Relaxed structures: bilayer MnBi2Se4

The layers stand free in vacuum.

One layer alone (2 Bi, 1 Mn and 4 Se atoms), relaxed in r2SCAN+rVV10:
7
Lattice="4.0521 0 0 -2.026 3.5092 0 0 0 37.8" pbc="T T F"
Se 2.026 1.17 20.348
Bi 0 2.339 21.929
Se 0 0 23.963
Mn 2.026 1.17 25.392
Se 0 2.339 26.82
Bi 0 0 28.854
Se 2.026 1.17 30.435
